Relaxed structures: P2/c GdTaO4(001) on P-4m2 Si3Ge(112) [diamond structure (110)]

3 cells of GdTaO4(001) on 2 of Si3Ge(112), with [010] along [1-10]; the film is strained by +0.6% and +0.2% in the plane and −0.1% along its normal. The learned potential PET-MAD placed the film on the substrate, for up to three pairs of terminations. DFT then relaxed up to 6 Å on each side of the interface, with the rest of the substrate held and the rest of the film rigid, and the same atoms of each slab alone.

The interface (21 Gd, 24 Ge, 8 H, 84 O, 72 Si and 21 Ta atoms), relaxed in r2SCAN+rVV10:
230
Lattice="5.4703 0 0 0 15.5087 0 0 0 56" pbc="T T F"
H 3.58 1.839 7.027
H 0.528 3.796 7.013
H 3.625 5.804 6.997
H 0.485 7.722 7.04
H 3.58 9.593 7.027
H 0.528 11.55 7.013
H 3.625 13.559 6.997
H 0.485 15.477 7.04
Si 1.407 3.798 8.22
Ge 2.717 5.775 8.237
Si 1.407 11.552 8.22
Ge 2.717 13.53 8.237
Si 2.723 1.865 8.254
Si 1.353 7.719 8.256
Si 2.723 9.62 8.254
Si 1.353 15.473 8.256
Si 4.115 1.853 10.141
Ge 0.006 3.818 10.149
Si 4.115 9.607 10.141
Ge 0.006 11.573 10.149
Si 4.096 5.774 10.176
Si 5.467 7.686 10.168
Si 4.096 13.529 10.176
Si 5.467 15.441 10.168
Ge 2.735 1.874 12.092
Si 1.366 3.836 12.116
Si 2.737 5.747 12.097
Si 1.374 7.663 12.073
Ge 2.735 9.629 12.092
Si 1.366 11.59 12.116
Si 2.737 13.502 12.097
Si 1.374 15.418 12.073
Si 4.103 1.885 14.048
Si 0 3.805 14.029
Si 4.103 5.724 14.01
Ge 0 7.682 14.029
Si 4.103 9.64 14.048
Si 0 11.559 14.029
Si 4.103 13.478 14.01
Ge 0 15.436 14.029
Si 1.368 3.794 15.948
Si 1.368 11.549 15.948
Si 2.735 1.875 15.968
Ge 2.735 5.752 15.968
Si 1.368 7.71 15.987
Si 2.735 9.629 15.968
Ge 2.735 13.507 15.968
Si 1.368 15.465 15.987
Si 4.103 1.865 17.887
Ge 0 3.823 17.906
Si 4.103 5.781 17.925
Si 0 7.7 17.906
Si 4.103 9.619 17.887
Ge 0 11.577 17.906
Si 4.103 13.535 17.925
Si 0 15.454 17.906
Ge 2.735 1.893 19.845
Si 2.735 5.77 19.845
Si 1.368 7.69 19.826
Ge 2.735 9.648 19.845
Si 2.735 13.525 19.845
Si 1.368 15.444 19.826
Si 1.368 3.851 19.864
Si 1.368 11.606 19.864
Si 4.103 1.922 21.803
Si 0 3.841 21.783
Si 4.103 5.76 21.764
Ge 0 7.718 21.783
Si 4.103 9.676 21.803
Si 0 11.595 21.783
Si 4.103 13.514 21.764
Ge 0 15.472 21.783
Si 2.735 1.911 23.722
Si 1.368 3.831 23.703
Ge 2.735 5.789 23.722
Si 1.368 7.746 23.741
Si 2.735 9.666 23.722
Si 1.368 11.585 23.703
Ge 2.735 13.543 23.722
Si 1.368 15.501 23.741
Ge 5.437 3.865 25.637
Si 4.135 5.829 25.634
Si 4.109 9.639 25.63
Si 4.073 1.897 25.663
Si 0.025 7.738 25.655
Ge 5.46 11.594 25.654
Si 4.082 13.571 25.719
Si 5.458 15.493 25.677
Si 2.815 5.817 27.548
Si 1.425 7.682 27.547
Ge 2.594 1.983 27.568
Si 1.354 3.988 27.572
Ge 2.802 9.631 27.62
Si 1.387 11.567 27.58
Si 2.626 13.542 27.61
Si 1.273 15.488 27.651
Si 4.097 2.096 29.361
Si 4.38 9.58 29.433
Si 4.097 13.416 29.393
Ge 5.221 0.033 29.456
Si 5.453 4.049 29.473
Si 0.162 11.666 29.532
Si 3.99 5.929 29.584
Ge 0.357 7.659 29.65
O 3.31 2.255 30.947
O 3.555 9.385 30.927
O 0.924 4.033 30.979
O 3.424 13.077 30.977
O 1.211 14.939 31.682
O 0.91 9.745 31.774
Ta 2.216 3.228 32.146
Ta 2.161 8.537 32.057
Gd 4.918 5.939 32.236
Gd 4.68 11.066 32.247
Gd 4.867 0.615 32.275
Ta 2.171 13.582 32.324
O 1.056 2.016 32.936
O 1.17 7.134 32.912
O 0.933 12.373 33.041
O 3.035 4.609 33.216
O 3.147 14.932 33.445
O 3.719 7.357 33.461
O 2.93 9.691 33.529
O 3.61 2.213 33.596
O 3.553 12.511 33.692
O 0.236 4.593 33.913
O 0.207 15.026 34.127
O 0.034 9.955 34.157
Gd 1.932 0.911 34.849
Ta 4.43 3.511 34.791
Gd 1.916 6.122 34.796
Ta 4.343 8.69 34.815
Gd 1.855 11.247 34.856
Ta 4.401 13.85 34.869
O 0.148 2.345 35.602
O 0.11 7.461 35.558
O 0.147 12.689 35.667
O 3.686 4.853 36.004
O 3.672 15.195 36.108
O 2.999 2.486 36.218
O 2.962 7.624 36.194
O 3.653 9.981 36.159
O 2.996 12.822 36.236
O 1.084 5.03 36.707
O 1.084 10.199 36.707
O 1.084 15.369 36.707
Gd 4.773 1.246 37.476
Ta 2.251 3.783 37.484
Gd 4.773 6.416 37.476
Ta 2.251 8.953 37.484
Gd 4.773 11.585 37.476
Ta 2.251 14.122 37.484
O 1.009 2.63 38.263
O 1.009 7.799 38.263
O 1.009 12.969 38.263
O 3.625 2.784 38.834
O 3.004 5.153 38.754
O 3.625 7.954 38.834
O 3.004 10.323 38.754
O 3.625 13.124 38.834
O 3.004 15.492 38.754
O 0.15 0.137 39.328
O 0.15 5.306 39.328
O 0.15 10.476 39.328
Gd 1.857 1.52 40.116
Ta 4.375 4.154 40.105
Gd 1.857 6.689 40.116
Ta 4.375 9.323 40.105
Gd 1.857 11.859 40.116
Ta 4.375 14.493 40.105
O 0.073 2.909 40.884
O 0.073 8.079 40.884
O 0.073 13.248 40.884
O 3.696 0.292 41.401
O 3.696 5.461 41.401
O 3.696 10.631 41.401
O 2.928 3.098 41.47
O 2.928 8.268 41.47
O 2.928 13.437 41.47
O 1.084 0.483 41.99
O 1.084 5.652 41.99
O 1.084 10.822 41.99
Gd 4.773 1.869 42.759
Ta 2.251 4.405 42.767
Gd 4.773 7.038 42.759
Ta 2.251 9.575 42.767
Gd 4.773 12.208 42.759
Ta 2.251 14.745 42.767
O 1.009 3.252 43.546
O 1.009 8.422 43.546
O 1.009 13.591 43.546
O 3.022 0.601 43.972
O 3.022 5.771 43.972
O 3.022 10.94 43.972
O 3.62 3.389 44.155
O 3.62 8.558 44.155
O 3.62 13.728 44.155
O 0.175 0.742 44.582
O 0.175 5.912 44.582
O 0.175 11.081 44.582
Gd 1.873 2.147 45.391
Ta 4.406 4.764 45.369
Gd 1.873 7.316 45.391
Ta 4.406 9.934 45.369
Gd 1.873 12.486 45.391
Ta 4.406 15.103 45.369
O 0.148 3.559 46.184
O 0.148 8.729 46.184
O 0.148 13.898 46.184
O 3.59 0.942 46.469
O 3.59 6.112 46.469
O 3.59 11.281 46.469
O 3.057 3.636 46.92
O 3.057 8.806 46.92
O 3.057 13.975 46.92
O 0.96 1.129 47.273
O 0.96 6.299 47.273
O 0.96 11.468 47.273
Gd 4.75 2.351 47.953
Ta 2.096 4.963 48.014
Gd 4.75 7.521 47.953
Ta 2.096 10.133 48.014
Gd 4.75 12.69 47.953
Ta 2.096 15.303 48.014
O 0.897 3.853 48.867
O 0.897 9.023 48.867
O 0.897 14.192 48.867
O 3.302 0.695 49.064
O 3.302 5.865 49.064
O 3.302 11.034 49.064

The strained slab of P2/c GdTaO4(001) alone (21 Gd, 84 O and 21 Ta atoms), relaxed in r2SCAN+rVV10:
126
Lattice="5.4703 0 0 0 15.5087 0 0 0 32" pbc="T T F"
O 3.298 2.435 7.011
O 3.298 7.604 7.011
O 3.298 12.774 7.011
O 0.934 4.427 7.214
O 0.934 9.596 7.214
O 0.934 14.766 7.214
Gd 4.735 0.749 8.074
Ta 2.101 3.302 8.088
Gd 4.735 5.919 8.074
Ta 2.101 8.472 8.088
Gd 4.735 11.088 8.074
Ta 2.101 13.641 8.088
O 0.939 1.976 8.801
O 0.939 7.146 8.801
O 0.939 12.315 8.801
O 3.056 4.642 9.181
O 3.056 9.812 9.181
O 3.056 14.981 9.181
O 3.562 2.176 9.611
O 3.562 7.346 9.611
O 3.562 12.515 9.611
O 0.147 4.693 9.882
O 0.147 9.863 9.882
O 0.147 15.032 9.882
Gd 1.863 0.942 10.708
Ta 4.384 3.53 10.713
Gd 1.863 6.111 10.708
Ta 4.385 8.7 10.713
Gd 1.863 11.281 10.708
Ta 4.384 13.869 10.713
O 0.144 2.382 11.513
O 0.144 7.552 11.513
O 0.144 12.721 11.513
O 3.629 4.867 11.942
O 3.629 10.036 11.941
O 3.629 15.206 11.941
O 2.971 2.49 12.134
O 2.971 7.659 12.134
O 2.971 12.829 12.134
O 1.049 5.05 12.59
O 1.049 10.219 12.59
O 1.049 15.389 12.59
Gd 4.738 1.266 13.359
Ta 2.216 3.803 13.366
Gd 4.738 6.436 13.359
Ta 2.216 8.972 13.366
Gd 4.738 11.605 13.359
Ta 2.216 14.142 13.366
O 0.973 2.649 14.145
O 0.973 7.819 14.145
O 0.973 12.989 14.145
O 2.969 0.003 14.636
O 2.969 5.173 14.636
O 2.969 10.343 14.636
O 3.59 2.804 14.717
O 3.59 7.974 14.717
O 3.59 13.143 14.717
O 0.114 0.156 15.21
O 0.114 5.326 15.21
O 0.114 10.495 15.21
Gd 1.822 1.539 15.998
Ta 4.34 4.174 15.988
Gd 1.822 6.709 15.998
Ta 4.34 9.343 15.988
Gd 1.822 11.879 15.998
Ta 4.34 14.513 15.988
O 0.038 2.929 16.766
O 0.038 8.099 16.766
O 0.038 13.268 16.766
O 3.66 0.311 17.284
O 3.66 5.481 17.284
O 3.66 10.651 17.284
O 2.893 3.118 17.353
O 2.893 8.288 17.353
O 2.893 13.457 17.353
O 1.049 0.502 17.873
O 1.049 5.672 17.873
O 1.049 10.842 17.873
Gd 4.738 1.888 18.642
Ta 2.216 4.425 18.649
Gd 4.738 7.058 18.642
Ta 2.216 9.595 18.649
Gd 4.738 12.228 18.642
Ta 2.216 14.764 18.649
O 0.973 3.272 19.428
O 0.973 8.441 19.428
O 0.973 13.611 19.428
O 2.987 0.621 19.855
O 2.987 5.791 19.855
O 2.987 10.96 19.855
O 3.584 3.408 20.037
O 3.584 8.578 20.037
O 3.584 13.748 20.037
O 0.139 0.762 20.465
O 0.139 5.931 20.465
O 0.139 11.101 20.465
Gd 1.837 2.166 21.274
Ta 4.37 4.784 21.252
Gd 1.837 7.336 21.274
Ta 4.37 9.953 21.252
Gd 1.837 12.505 21.274
Ta 4.37 15.123 21.252
O 0.113 3.579 22.066
O 0.113 8.748 22.066
O 0.113 13.918 22.066
O 3.555 0.962 22.351
O 3.555 6.131 22.351
O 3.555 11.301 22.351
O 3.021 3.656 22.802
O 3.021 8.825 22.802
O 3.021 13.995 22.802
O 0.924 1.149 23.155
O 0.924 6.318 23.155
O 0.924 11.488 23.155
Gd 4.715 2.371 23.836
Gd 4.715 7.54 23.836
Gd 4.715 12.71 23.836
Ta 2.06 4.983 23.896
Ta 2.06 10.153 23.896
Ta 2.06 15.322 23.896
O 0.862 3.873 24.749
O 0.862 9.042 24.749
O 0.862 14.212 24.749
O 3.267 0.715 24.946
O 3.267 5.884 24.946
O 3.267 11.054 24.946
